Relaxed structures: Y3Be on amorphous HfSiO4

The learned potential PET-MAD made the oxide and the electrode by melting and quenching. DFT then relaxed the atoms toward forces of 0.1 eV/Å.

A periodic stack of oxide and electrode (Be11Hf19O76Si19Y34), relaxed in r2SCAN:
159
Lattice="10.5 0 0 0 10.5 0 0 0 25.2406" pbc="T T T"
Si 10.199 1.935 0.264
O 7.282 7.56 0.287
O 6.678 2.873 0.566
O 1.14 1.276 0.663
O 5.896 9.84 0.794
O 1.82 9.213 0.961
Hf 5.597 1.279 1.298
Si 7.035 8.806 1.283
Hf 10.36 8.511 1.381
O 9.226 1.862 1.538
O 3.618 7.175 1.547
O 8.489 9.555 1.485
O 0.393 6.593 1.555
O 5.636 5.513 1.659
O 3.686 1.312 1.944
Hf 6.947 4.193 2.122
O 8.735 5.035 2.085
Hf 2.044 0.142 2.421
Si 4.221 5.974 2.377
O 3.23 4.684 2.573
Si 9.913 5.962 2.669
O 5.456 2.868 2.764
O 6.717 8.216 2.788
O 0.134 10.108 2.797
O 6.833 0.857 2.901
Hf 8.826 0.605 3.05
O 9.233 7.473 3.043
Hf 3.554 2.928 3.361
O 2.9 9.308 3.609
Si 7.929 8.071 3.849
O 4.6 6.421 3.9
O 0.078 5.368 4.006
O 2.079 1.529 4.052
O 6.877 4.434 4.199
O 8.747 1.992 4.541
O 8.347 9.49 4.502
Y 6.425 2.128 4.858
O 7.619 6.964 4.968
O 4.378 3.022 5.123
Si 2.678 8.752 5.097
O 1.491 7.694 5.238
Si 7.084 5.501 5.392
Si 4.334 6.458 5.478
Hf 0.991 5.774 5.725
Si 2.091 1.23 5.777
O 4.034 8.051 5.813
O 3.089 5.537 5.946
O 2.567 10.095 6.048
O 0.448 1.038 6.131
Hf 9.714 2.643 6.22
O 5.694 5.883 6.21
O 1.019 3.816 6.288
O 8.149 4.742 6.348
Y 8.125 10.003 6.743
Y 3.244 3.455 7.054
O 10.106 6.19 7.09
Y 4.456 9.857 7.702
Si 8.856 5.274 7.861
O 9.442 3.682 8.112
Y 0.721 0.267 8.366
Y 7.547 2.296 8.753
Y 6.456 6.96 8.89
Y 10.309 7.571 8.956
Y 0.682 3.691 9.71
Y 3.116 6.643 9.755
Be 2.543 9.353 9.883
Y 7.82 9.757 10.082
Y 3.448 1.369 10.353
Be 4.773 8.984 10.398
Y 8.46 5.193 10.763
Y 5.195 4.094 10.862
Be 0.644 6.096 11.212
Be 1.327 8.21 11.295
Be 8.675 2.255 11.457
Y 0.601 0.432 11.681
Be 3.213 9.15 11.926
Y 5.882 0.498 12.52
Y 5.951 7.254 12.454
Y 9.276 7.903 12.524
Y 0.215 3.938 13.149
Y 2.84 6.402 13.093
Be 3.074 0.355 13.24
Y 7.264 3.673 13.689
Be 4.177 9.061 13.822
Y 3.864 2.969 13.901
Y 8.918 0.595 14.033
Y 1.376 8.913 14.569
Be 4.116 0.246 15.235
Be 6.154 1.489 15.403
Y 1.419 1.668 15.499
Y 9.06 6.258 15.471
Be 3.932 7.852 15.473
Y 6.537 9.161 15.682
Y 5.532 5.644 15.888
Y 2.189 5.816 16.558
O 7.338 7.183 16.588
Y 8.515 2.438 16.931
Y 9.983 9.855 17.246
Y 4.5 2.288 17.45
Y 3.537 9.332 17.824
Si 6.894 7.366 18.142
O 6.079 8.787 18.205
O 5.896 6.137 18.379
Y 1.205 2.8 18.576
O 2.54 6.472 18.919
Hf 6.896 0.023 19.094
Hf 4.304 5.283 19.147
O 8.209 7.294 19.078
O 4.772 0.533 19.17
O 5.376 3.543 19.256
O 10.401 8.834 19.278
O 0.008 6.245 19.77
Si 9.59 7.547 19.85
O 2.567 10.104 20.092
O 7.097 1.739 20.17
Si 1.569 6.018 20.161
O 1.769 4.409 20.291
Si 3.731 0.705 20.45
O 0.643 1.841 20.491
O 3.128 2.196 20.479
Hf 9.076 2.525 20.547
Si 6.371 3.201 20.499
Hf 0.541 10.336 20.536
O 7.742 4.051 20.627
O 7.294 9.371 20.646
O 4.38 5.757 21.03
O 9.365 7.956 21.438
O 9.372 0.643 21.639
O 1.881 6.746 21.575
O 4.444 0.392 21.904
Hf 1.767 3.016 21.852
O 5.573 3.102 21.88
Si 7.88 8.577 21.905
O 10.139 3.513 22.258
O 7.098 7.261 22.354
O 0.929 9.494 22.365
Hf 3.731 5.761 22.88
Si 8.696 0.55 23.105
O 2.336 1.398 23.114
O 2.741 4.119 23.067
Hf 0.767 7.489 23.193
O 8.067 9.559 23.194
O 7.665 1.732 23.287
Si 3.874 0.822 23.371
Si 9.585 4.361 23.601
O 10.152 5.847 23.597
Hf 6.319 3.119 23.719
O 7.931 4.566 23.782
O 5.335 4.913 23.897
O 4.835 7.369 23.877
Hf 6.654 6.454 24.042
O 2.335 6.617 24.158
Hf 1.344 10.193 24.234
O 9.846 0.804 24.277
O 4.888 1.685 24.318
O 3.471 10.045 24.291
O 10.322 8.626 24.666
O 10.135 3.401 24.83
Hf 3.332 8.092 25.048

A periodic stack of oxide and electrode (Be11Hf19O76Si19Y34), relaxed in r2SCAN:
159
Lattice="10.5 0 0 0 10.5 0 0 0 26.4486" pbc="T T T"
O 5.092 0.178 0.064
O 1.343 3.835 0.061
O 3.556 2.275 0.287
O 2.534 10.02 0.25
Si 2.875 3.794 0.491
O 7.236 8.078 0.857
Hf 5.457 8.761 0.924
Hf 1.098 8.905 0.919
O 9.581 2.619 1.149
Si 9.4 1.029 1.296
O 9.551 4.969 1.504
Hf 8.531 6.726 1.494
O 0.318 0.275 1.641
Hf 4.925 1.508 1.668
O 5.97 3.091 2.039
O 3.124 3.97 2.097
O 6.985 5.601 2.138
O 6.074 10.34 2.312
O 4.404 7.919 2.408
O 9.926 8.129 2.436
O 8.415 0.91 2.6
O 2.136 9.066 2.917
Si 6.526 4.309 2.972
O 3.656 1.168 3.112
Hf 9.711 3.757 3.112
O 1.12 2.555 3.176
Si 2.095 3.884 3.308
O 0.996 5.072 3.287
Si 7.26 0.072 3.4
Hf 1.647 0.555 3.457
Si 3.471 8.369 3.649
O 7.801 3.644 3.787
Si 9.636 8.897 3.903
O 8.021 9.222 3.926
O 5.45 4.719 4.138
O 10.477 10.234 4.237
O 6.53 0.825 4.632
O 4.179 9.434 4.606
O 2.891 3.938 4.69
O 2.903 7.177 4.665
Hf 0.192 5.999 4.965
O 9.953 7.854 5.122
O 10.238 3.719 5.189
Hf 4.365 0.817 5.293
Si 4.399 4.206 5.272
O 2.26 0.957 5.353
O 4.864 2.774 5.816
Y 8.223 4.258 6.018
Si 3.031 6.656 6.239
O 4.176 5.481 6.29
Y 0.537 2.048 6.415
O 1.563 5.958 6.53
Y 7.296 0.754 6.812
O 5.175 0.13 6.939
Y 8.799 7.704 7.303
O 3.24 7.823 7.356
Y 5.107 8.87 8.262
Y 0.398 5.255 8.405
Y 1.554 8.871 8.755
Y 9.016 2.514 9.177
Y 7.3 5.356 9.513
Si 3.468 0.098 9.993
Y 8.114 9.796 10.003
Y 5.69 1.997 10.152
Y 1.781 2.281 10.174
Y 3.722 5.659 10.293
Y 9.812 7.331 11
Be 5.247 9.793 11.009
Be 3.793 0.925 12.096
Y 6.278 7.218 12.079
Y 1.092 5.2 12.225
Y 2.834 8.664 12.182
Y 10.431 0.216 12.623
Y 8.588 3.423 12.578
Be 3.517 6.176 13.083
Y 6.903 0.173 13.189
Y 5.102 3.965 13.308
Be 8.681 8.477 13.268
Be 8.814 6.188 13.605
Y 1.986 2.53 13.852
Be 7.401 7.442 14.562
Be 2.463 5.435 14.773
Y 0.574 7.744 14.764
Be 9.357 1.528 14.863
Be 7.208 5.31 14.894
Y 4.157 0.608 15.116
Y 4.659 7.245 15.425
Y 10.19 4.342 15.625
Be 8.679 6.573 15.892
Y 6.97 2.644 16.106
Y 8.052 9.53 16.183
Y 0.912 0.42 16.706
Y 3.807 3.973 16.767
Be 2.226 6.335 16.812
Y 6.848 5.995 17.819
Y 10.357 7.318 17.922
Y 5.101 0.602 18.479
Y 3.178 8.177 18.705
O 0.407 0.802 18.998
O 0.972 8.746 19.389
O 7.704 4.864 19.745
O 9.972 3.441 19.758
O 9.96 6.244 19.939
Si 0.438 2.175 20.005
O 1.988 2.651 20.029
O 4.598 2.114 20.114
Hf 5.985 3.745 20.262
Si 9.219 4.819 20.323
Si 0.33 10.081 20.259
O 9.373 9.317 20.487
O 4.806 5.283 20.592
Si 3.223 2.161 20.988
O 2.739 7.605 20.991
O 0.024 1.104 21.217
Hf 0.661 7.427 21.198
O 1.118 9.499 21.691
O 1.349 5.547 21.839
O 2.774 0.904 21.865
Hf 3.459 5.93 21.859
O 7.199 7.489 21.88
O 3.555 3.41 22.029
O 6.853 3.383 21.976
O 9.357 4.752 21.956
O 6.892 10.379 22.085
Hf 8.412 9.047 22.172
Hf 3.075 9.283 22.509
O 0.799 3.083 22.551
Si 0.307 4.58 22.719
O 4.604 7.519 22.79
O 9.919 7.651 22.824
Si 6.21 7.379 23.15
Hf 0.827 1.169 23.215
Si 6.298 10.326 23.58
O 9.401 10.307 23.589
Si 3.6 3.423 23.687
O 3.346 5.057 23.743
O 2.119 7.529 23.66
O 4.672 10.402 23.721
Hf 6.783 4.004 23.832
O 6.353 5.939 23.868
O 6.723 8.741 24.009
O 2.075 10.283 24.058
O 0.227 5.125 24.24
O 2.594 2.296 24.276
O 5.063 3.103 24.278
O 7.203 0.902 24.445
O 10.038 1.877 24.692
Si 8.825 0.765 24.822
Hf 0.148 7.313 24.769
O 8.175 3.744 25.125
Hf 3.277 6.612 25.251
Hf 3.446 0.635 25.363
O 4.582 7.882 25.814
O 10.376 8.904 25.846
O 9.343 6.343 26.013
Hf 9.882 4.183 26.103
O 3.734 4.962 26.265
O 1.674 7.137 26.319
O 8.714 0.415 26.408

A periodic stack of oxide and electrode (Be11Hf19O76Si19Y34), relaxed in r2SCAN:
159
Lattice="10.5 0 0 0 10.5 0 0 0 25.3827" pbc="T T T"
O 5.566 9.664 0.059
O 3.311 5.677 0.373
O 9.726 2.253 0.532
Hf 1.091 2.787 0.491
Hf 10.184 6.273 0.786
Si 1.936 8.962 0.754
O 8.043 9.685 1.003
O 1.155 7.601 1.093
O 5.434 7.221 1.28
Si 5.057 8.803 1.36
O 3.446 8.958 1.399
O 1.14 10.232 1.437
O 8.778 7.05 1.832
O 7.448 3.013 1.928
O 0.246 4.66 2.024
Hf 4.298 5.813 1.968
O 2.191 2.564 2.142
O 4.649 3.652 2.36
Hf 8.128 8.692 2.739
O 5.896 9.228 2.687
Si 6.24 3.556 2.835
Si 3.492 2.493 3.025
Si 0.511 10.366 2.96
O 4.327 1.151 3.071
O 10.275 1.285 3.216
O 6.4 5.155 3.241
O 9.95 9.194 3.263
O 3.14 6.413 3.406
Si 10.474 4.849 3.601
O 7.68 0.21 3.724
Hf 8.542 1.942 3.865
O 8.87 4.656 3.886
O 1.78 10.268 3.975
O 6.407 2.593 4.113
O 0.555 6.283 4.076
Hf 5.679 0.152 4.226
Si 7.575 5.574 4.402
O 3.207 3.096 4.529
O 7.801 7.166 4.477
O 0.655 3.734 4.571
Si 2.066 6.58 4.614
O 4.2 9.353 4.858
Si 2.616 9.53 5.123
O 2.049 8.01 5.327
Si 2.028 3.789 5.441
O 2.43 5.372 5.694
O 8.335 2.073 5.795
O 7.143 4.847 5.784
O 5.133 1.148 5.974
Hf 6.294 2.941 6.277
O 2.575 10.383 6.522
Y 8.08 8.093 6.695
O 1.933 3.019 6.849
Y 4.965 9.378 7.119
Hf 3.562 1.747 7.245
O 4.669 3.55 7.255
Y 8.451 1.233 7.935
Y 8.304 4.749 7.995
Y 4.155 5.648 8.043
Y 1.302 9.996 8.474
Y 1.145 3.023 9.127
Y 0.161 6.853 9.216
Be 8.986 9.292 9.247
Y 5.76 3.114 9.546
Be 3.317 1.02 9.63
Y 7.017 6.98 10.056
Y 5.966 10.295 10.093
Be 9.921 0.772 10.248
Be 9.084 3.146 10.166
Y 3.431 7.996 10.265
Be 2.576 5.295 10.439
Be 7.949 1.548 10.91
Be 1.531 0.645 11.088
Be 4.697 5.478 11.244
Be 3.466 10.483 11.558
Y 3.209 2.92 11.898
Y 0.23 5.08 12.059
Y 8.521 9.541 12.098
Y 7.372 4.146 12.18
Y 1.048 8.474 12.355
Be 2.96 6.058 12.513
Y 10.082 1.83 12.862
Y 5.026 8.255 13.142
Y 5.957 1.181 13.212
Y 2.503 0.342 14.116
Y 8.212 6.816 14.226
Y 4.882 4.844 14.279
Y 1.623 3.709 14.956
Y 2.425 7.208 15.369
Y 10.083 9.667 15.412
Y 8.139 2.838 15.648
Be 4.306 9.491 15.751
Y 6.888 9.99 16.206
Y 4.532 1.965 16.308
Y 9.947 5.458 17.017
O 1.582 6.668 17.416
Y 6.481 5.433 17.454
Y 0.545 2.249 17.762
Y 3.053 4.624 18.008
Si 1.032 7.198 18.833
O 0.488 8.707 18.76
Y 7.078 2.399 19.074
O 10.278 6.205 19.268
O 3.572 0.534 19.436
O 6.32 10.207 19.368
O 8.929 10.029 19.573
O 0.914 0.482 19.735
O 1.966 2.755 19.706
O 6.913 4.536 19.901
O 4.439 8.447 19.878
Si 4.732 10.002 19.949
Hf 8.422 5.827 20.023
Si 10.476 9.662 19.975
O 2.005 6.935 20.068
Si 7.57 9.392 20.139
Si 2.307 1.248 20.183
O 7.551 7.767 20.255
Hf 1.252 4.769 20.559
O 3.288 5.031 20.656
Hf 5.158 4.308 20.938
O 5.67 2.408 21.099
O 9.634 4.064 21.075
O 8.054 1.769 21.153
Hf 3.697 7.184 21.27
O 10.454 8.981 21.43
O 4.867 10.438 21.525
O 5.481 6.262 21.571
O 7.295 9.694 21.721
O 2.461 1.173 21.835
Si 9.197 2.656 21.808
O 0.317 6.154 21.928
O 2.56 8.916 21.911
O 10.465 1.7 22.026
Hf 6.431 1.023 22.338
O 8.021 6.116 22.317
Hf 6.765 7.72 22.41
O 1.637 3.661 22.463
Si 1.38 2.07 22.723
Hf 0.958 7.879 22.808
O 4.852 8.285 22.95
O 4.4 3.983 23.049
O 2.603 6.586 22.982
Hf 9.517 5.279 23.242
Hf 3.7 9.866 23.217
O 8.709 3.251 23.257
O 4.689 1.287 23.63
Hf 2.733 4.888 24.018
O 7.454 8.481 24.088
O 7.387 0.702 24.204
O 1.401 1.614 24.241
Si 4.643 2.821 24.223
O 10.205 7.014 24.22
O 2.105 9.132 24.49
O 0.874 4.551 24.823
O 6.068 3.127 24.893
Si 7.202 9.78 25.024
O 3.304 3.112 25.084
O 8.732 4.952 25.178
Hf 8.072 3.058 25.276

A periodic stack of oxide and electrode (Be11Hf19O76Si19Y34), relaxed in r2SCAN:
159
Lattice="10.5 0 0 0 10.5 0 0 0 25.7095" pbc="T T T"
Hf 3.278 5.603 0.098
Si 5.826 7.245 0.091
O 8.855 2.157 0.186
O 5.23 5.767 0.191
Si 10.458 2.174 0.319
O 3.349 3.675 0.289
O 0.499 0.637 0.443
O 9.196 6.784 0.42
O 6.259 2.801 0.657
O 3.341 0.021 0.785
Hf 4.482 1.935 0.874
O 1.318 5.275 0.983
Si 7.771 2.921 1.127
Hf 0.422 7.025 1.195
O 9.552 9.09 1.171
O 8.231 4.433 1.283
O 6.535 7.564 1.556
Si 0.141 10.142 1.687
O 0.356 2.821 1.778
O 1.439 9.052 1.847
Hf 8.101 6.184 2.143
Si 2.989 9.659 2.129
O 5.578 0.867 2.31
Hf 2.207 3.859 2.284
O 3.346 5.725 2.278
O 4.057 8.502 2.337
O 3.25 2.276 2.397
O 7.987 2.111 2.614
O 10.015 6.358 2.93
O 10.314 0.401 3.053
Si 6.672 1.361 3.361
Hf 5.661 8.344 3.486
O 2.811 10.454 3.518
O 7.213 5.144 3.636
O 7.699 7.784 3.679
Hf 10.117 2.376 3.77
O 0.992 3.955 3.907
Si 3.564 5.88 3.906
O 7.173 10.412 4.037
O 3.5 4.3 4.311
O 4.892 6.718 4.265
O 6.37 2.316 4.598
O 2.225 6.566 4.618
O 10.184 8.336 4.801
O 9.172 3.883 4.896
O 4.841 9.469 4.897
O 1.043 1.678 5.011
Si 7.831 4.801 5.049
Hf 0.334 5.721 4.992
Si 8.663 7.846 4.953
Si 3.575 10.453 4.971
O 9.08 0.876 5.512
O 3.898 1.43 5.521
O 8.685 6.272 5.532
Hf 0.437 10.21 5.533
Hf 2.465 3.069 5.649
Si 7.692 10.495 5.595
O 2.419 9.771 5.939
O 7.99 8.913 6.015
O 6.858 4.401 6.278
O 1.211 4.467 6.364
Hf 5.685 2.587 6.519
O 6.725 0.621 6.717
Y 2.358 7.625 6.804
O 3.976 3.467 7.009
Y 9.236 1.7 7.921
Y 9.617 8.292 8.158
Y 0.699 4.9 8.432
Y 7.233 5.252 8.406
Y 1.644 0.005 8.486
Y 6.14 10.399 8.857
Y 3.732 3.158 9.243
Be 6.554 2.632 9.317
Y 4.237 7.154 9.761
Be 1.004 2.284 10.021
Be 9.46 6.119 10.068
Y 9.014 3.499 10.875
Y 1.075 7.754 10.877
Y 7.582 7.781 10.977
Y 9.641 0.181 11.113
Y 3.348 0.302 11.171
Y 5.587 4.705 11.721
Y 1.773 4.601 11.923
Be 9.513 5.909 12.159
Y 6.351 1.509 12.252
Be 1.263 1.931 12.281
Be 3.608 2.606 12.67
Y 4.843 8.357 12.949
Be 9.795 7.807 13.152
Y 1.361 9.687 13.809
Y 9.391 2.505 14.096
Y 7.858 9.487 14.063
Be 4.842 3.423 14.2
Y 7.402 5.82 14.246
Y 0.21 5.725 14.757
Y 3.588 5.998 14.781
Y 4.596 0.524 15.11
Be 6.752 3.022 15.057
Y 2.17 2.816 15.178
Be 2.797 8.708 16.121
Be 1.787 0.143 16.449
Y 10.096 8.472 16.419
Y 5.687 8.053 16.598
Y 7.641 0.917 16.91
Y 8.537 4.497 17.03
Y 4.827 3.737 17.198
Y 1.842 5.482 17.997
Y 0.607 2.196 18.175
Y 3.598 0.194 18.511
O 10.463 8.684 18.699
Si 9.457 10.106 18.761
O 4.931 2.889 19.375
O 6.981 1.225 19.607
O 10.375 0.66 19.791
O 1.154 4.078 19.785
Si 1.081 8.282 19.841
O 1.215 6.688 19.893
O 2.339 9.301 19.879
O 8.414 9.436 20.034
O 2.516 1.461 20.193
Hf 3.102 3.441 20.266
Si 6.134 2.453 20.385
O 5.739 9.587 20.468
Si 7.178 10.404 20.55
O 7.178 3.671 20.667
Hf 1.248 0.261 21.138
O 0.324 8.855 21.206
O 3.772 5.018 21.269
Hf 0.533 5.215 21.398
O 9.104 6.072 21.568
O 5.474 1.872 21.727
O 4.519 7.476 21.684
Hf 8.98 8.068 21.82
Si 5.6 8.656 21.824
O 7.63 0.258 22.046
O 7.05 8.003 21.99
Si 4.508 5.965 22.313
O 1.707 3.783 22.383
Hf 7.681 4.449 22.373
O 9.78 3.805 22.512
O 0.638 1.364 22.644
O 5.952 5.421 22.738
O 1.095 6.652 22.683
O 5.203 9.689 23.02
Si 0.539 2.907 23.11
O 2.482 8.925 23.399
Hf 6.49 1.166 23.483
O 7.341 2.943 23.522
O 9.458 8.574 23.616
O 3.473 6.259 23.661
Si 2.135 7.352 23.656
O 4.68 1.17 24.625
Hf 3.897 9.794 24.553
O 0.596 2.913 24.743
O 6.974 7.471 24.726
O 7.354 10.41 24.842
Hf 8.366 8.791 25.181
O 1.821 7.225 25.256
O 4.588 8.237 25.453

A periodic stack of oxide and electrode (Be11Hf19O76Si19Y34), relaxed in r2SCAN:
159
Lattice="10.5 0 0 0 10.5 0 0 0 26.4474" pbc="T T T"
O 5.037 2.31 0.017
O 1.328 5.474 0.053
Hf 3.248 6.095 0.069
O 9.877 7.319 0.161
O 1.287 9.419 0.246
Hf 7.956 5.563 0.322
O 4.076 7.893 0.551
O 9.832 2.139 0.694
O 6.483 4.34 0.712
Si 5.26 3.412 1.153
O 3.799 4.26 1.39
O 9.102 10.055 1.366
O 7.307 6.952 1.679
Hf 0.452 6.425 1.818
Hf 7.485 8.901 1.842
Si 1.58 9.619 1.829
O 5.676 9.571 1.855
O 9.279 5.262 1.957
Si 4.399 8.597 2.029
O 2.595 6.321 2.109
O 1.158 0.567 2.432
O 3.077 9.435 2.378
Hf 9.549 1.242 2.53
O 0.683 8.422 2.516
O 5.556 2.814 2.611
O 1.2 4.389 2.611
Si 2.766 4.767 2.612
O 7.675 1.375 3.175
O 4.757 7.498 3.153
Si 6.844 2.687 3.597
O 7.826 3.972 3.579
Hf 8.003 6.179 3.697
O 8.166 8.37 3.657
O 10.228 6.546 3.791
Hf 10.044 4.374 3.986
O 3.424 4.512 4.042
O 10.449 2.313 4.059
Hf 10.088 8.588 4.425
Hf 1.412 0.968 4.516
O 3.206 1.698 4.735
O 6.215 2.692 5.127
O 6.396 6.17 5.072
Hf 4.796 7.359 5.13
O 4.394 9.344 5.191
O 1.318 9.494 5.254
O 1.117 4.671 5.516
Si 2.728 4.865 5.503
O 8.881 5.281 5.505
O 3.17 6.405 5.743
Hf 4.577 2.138 6.088
O 9.61 7.999 6.229
O 1.263 1.078 6.587
O 3.494 3.882 6.552
Y 7.09 4.523 6.556
Si 4.477 9.579 6.786
Si 1.32 9.903 6.941
O 5.201 0.501 7.12
Y 10.305 5.928 7.06
O 5.254 8.197 7.188
O 2.947 9.601 7.432
Y 10.218 2.11 7.795
Y 9.214 9.072 8.11
Y 3.945 4.182 8.785
Be 8.659 4.181 8.904
Y 6.565 1.669 8.951
Y 6.057 7.27 9.045
Y 1.918 8.551 9.376
Be 1.502 5.599 9.746
Be 0.215 3.863 9.84
Be 6.648 4.628 9.751
Y 9.445 6.664 10.486
Y 2.185 1.602 10.704
Y 9.567 0.697 10.838
Be 7.669 9.097 10.848
Y 4.953 9.834 11.317
Y 3.375 6.563 11.575
Y 8.479 3.535 11.663
Be 7.076 0.947 12.023
Y 5.075 3.133 12.054
Y 6.563 6.514 12.399
Y 1.465 4.18 12.494
Y 0.989 9.027 12.849
Be 5.683 0.743 13.682
Y 7.898 9.445 13.874
Y 9.555 5.862 14.006
Y 3.078 1.533 14.434
Y 4.267 8.459 14.354
Y 10.094 1.579 14.494
Be 1.565 6.823 14.803
Y 6.942 3.06 15.13
Y 3.7 5.032 15.075
Be 0.975 4.306 15.293
Be 10.051 8.131 15.35
Y 7.119 6.71 16.005
Be 9.557 3.93 16.219
Y 1.793 9.354 16.269
Y 5.531 0.194 16.618
Y 0.264 6.129 17.326
Y 9.097 9.876 17.32
Y 1.247 2.434 17.372
Y 4.307 7.023 17.734
Y 4.703 3.633 18.042
Y 8.308 2.585 18.28
O 8.992 7.057 19.038
Hf 7.184 6.044 19.257
O 10.287 9.357 19.274
O 5.042 5.59 19.5
O 1.69 1.532 19.689
O 7.856 4.213 19.858
Si 9.555 8.166 20.102
O 3.592 3.339 20.24
Hf 10.46 0.67 20.262
O 9.433 2.364 20.543
Si 2.865 1.957 20.741
O 10.236 4.855 20.853
O 2.132 5.956 20.929
O 4.025 0.876 20.953
Si 8.981 3.85 20.995
O 6.967 6.871 21.029
O 8.424 8.955 20.962
Hf 3.882 5.187 21.05
O 0.068 7.461 21.12
Si 0.638 6.021 21.54
O 5.915 9.231 21.689
Si 7.194 8.261 21.794
O 0.186 10.299 22.072
O 6.856 1.771 22.18
O 2.103 2.119 22.178
Hf 5.402 0.484 22.265
O 8.327 3.928 22.463
O 4.916 5.874 22.612
O 3.364 4.076 23.084
O 0.624 5.857 23.118
Si 7.302 2.919 23.242
O 7.595 8.179 23.364
Si 2.273 2.918 23.583
Si 0.608 9.889 23.569
O 5.964 3.706 23.708
Si 4.759 4.768 23.767
O 2.219 9.79 23.768
O 4.964 0.811 24.144
O 0.825 3.3 24.106
O 10.489 8.456 24.245
O 8.08 2.347 24.523
O 5.292 8.529 24.616
O 10.349 0.398 24.687
Si 6.841 8.071 24.814
O 2.972 2.246 24.86
Hf 0.387 6.427 24.961
O 2.379 7.219 25.073
Hf 3.435 9 25.162
Hf 9.821 2.788 25.32
O 4.41 5.144 25.265
O 7.024 6.56 25.33
Si 4.196 1.381 25.462
O 9.426 4.814 25.481
O 7.705 8.988 25.914
Hf 9.8 9.412 26.018
O 3.668 0.108 26.265

A periodic stack of oxide and electrode (Be11Hf19O76Si19Y34), relaxed in r2SCAN:
159
Lattice="10.5 0 0 0 10.5 0 0 0 25.3994" pbc="T T T"
Si 3.498 3.431 0.106
O 5.057 2.993 0.218
O 6.904 4.782 0.177
O 2.917 7.747 0.227
Si 6.157 6.239 0.259
Si 2.656 9.354 0.286
Si 6.658 3.195 0.44
O 7.168 7.339 0.809
O 10.28 6.017 0.853
Si 3.328 6.312 0.929
Si 10.102 9.942 0.938
O 6.574 10.149 0.91
O 1.275 9.714 1.158
O 3.782 10.132 1.161
O 4.9 6.294 1.331
O 2.838 2.892 1.497
O 10.402 3.375 1.739
O 9.39 8.737 1.677
O 7.374 2.772 1.81
O 10.017 0.751 1.913
Si 5.242 10.297 1.881
O 2.362 6.012 2.181
Hf 7.545 8.582 2.326
Hf 0.233 5.109 2.572
O 5.305 1.137 2.739
Hf 9.043 2.479 2.803
O 5.482 8.989 2.837
Hf 1.298 0.447 3.053
Si 2.949 3.109 3.092
O 1.725 4.018 3.63
O 2.842 1.602 3.738
O 4.233 3.833 3.726
O 7.893 10.162 3.714
O 9.21 4.311 3.843
O 7.408 7.338 3.882
Hf 2.949 5.765 4.219
O 1.201 9.526 4.195
O 0.153 1.522 4.315
O 0.712 6.282 4.298
O 3.137 7.776 4.316
O 4.996 6.119 4.506
Hf 4.879 1.359 4.68
O 8.218 2.081 4.718
Hf 5.09 8.086 4.722
Si 7.892 0.505 5.067
O 4.114 10.082 5.054
Si 7.759 7.204 5.455
O 6.454 0.6 5.818
Hf 5.323 4.555 5.817
Si 0.157 6.626 5.778
O 9.308 7.602 5.767
Hf 2.451 9.102 5.803
Si 10.495 1.111 5.909
Hf 8.605 3.858 5.861
O 7.404 5.676 5.969
O 9.179 0.088 6.064
O 3.012 4.966 6.057
O 4.418 2.622 6.167
O 6.726 8.24 6.178
O 1.373 0.472 6.516
O 1.341 7.461 6.511
O 10.164 5.295 6.577
O 10.176 2.506 6.706
Y 2.443 3.042 7.117
Y 6.04 2.188 7.837
Y 3.163 6.463 7.854
Y 5.21 9.07 7.964
Y 9.017 9.087 8.246
Y 6.818 5.758 8.361
Y 2.051 10.422 8.794
Y 10.348 5.433 8.91
Y 9.63 2.171 9.071
Be 4.537 4.266 9.131
Be 2.294 4.056 9.633
Be 3.78 2.246 9.665
Be 0.71 7.829 9.98
Be 2.769 8.171 10.089
Be 2.189 6.048 10.445
Be 1.797 2.192 10.56
Y 7.017 0.1 10.697
Y 7.251 3.697 10.928
Y 5.13 7.112 11.003
Y 0.025 10.382 11.333
Y 8.699 7.339 11.386
Y 3.676 0.033 11.808
Y 3.922 4.027 12.006
Y 0.171 4.206 12.14
Be 5.651 1.845 12.561
Y 1.769 7.491 12.66
Y 8.356 1.711 13.71
Be 4.497 6.834 13.754
Y 7.106 5.312 13.925
Y 6.334 9.151 13.966
Y 1.751 1.707 14.163
Y 10.04 9.366 14.605
Y 2.322 5.087 14.813
Be 10.192 6.538 14.827
Y 5.177 2.066 15.213
Y 2.989 9.022 15.184
Be 7.765 0.126 16.08
Y 9.866 3.882 16.146
Y 5.001 6.359 16.483
Y 8.383 7.788 16.998
Y 5.226 9.85 17.345
Y 0.665 0.658 17.433
Y 1.181 7.025 17.377
Y 2.792 3.426 17.71
Y 7.38 1.89 18.181
O 8.707 3.702 18.19
Si 8.015 5.263 18.542
O 9.941 7.618 18.7
O 9.731 1.282 19.06
O 1.735 1.952 19.225
O 6.615 4.766 19.32
Hf 10.434 3.375 19.365
O 9.287 5.311 19.896
O 3.694 3.415 19.987
O 7.668 0.269 20.098
Si 9.84 6.867 20.128
O 6.038 2.149 20.285
Si 9.165 0.838 20.519
Si 2.55 2.41 20.565
Hf 5.504 4.1 20.748
O 0.853 6.757 20.725
Si 6.398 0.761 21.029
O 5.223 10.188 21.098
O 9.079 2.357 21.169
O 1.341 3.358 21.224
O 8.856 7.623 21.172
O 9.905 10.286 21.433
O 3.035 1.34 21.66
O 4.431 5.428 21.908
O 6.381 7.19 21.852
O 1.876 9.257 21.892
O 6.818 4.019 22.263
Hf 1.842 7.221 22.333
Si 7.841 7.604 22.442
Hf 3.708 10.051 22.429
O 7.097 1.113 22.481
O 3.865 7.845 22.576
Si 5.065 6.707 22.658
Hf 8.204 2.94 22.927
Hf 0.396 10.07 23.136
Hf 1.114 3.323 23.22
O 7.681 9.031 23.198
O 0.288 1.552 23.33
O 1.327 5.485 23.339
O 8.368 6.535 23.526
O 0.398 7.888 23.576
O 9.725 4.066 23.717
O 5.074 10.294 23.893
O 5.472 6.547 24.217
O 2.362 9.992 24.239
Hf 6.922 -0.001 24.251
O 2.72 2.811 24.255
Hf 10.096 6.079 24.33
O 7.369 2.201 24.705
O 9.635 10.149 24.831
O 3.219 5.031 25.339
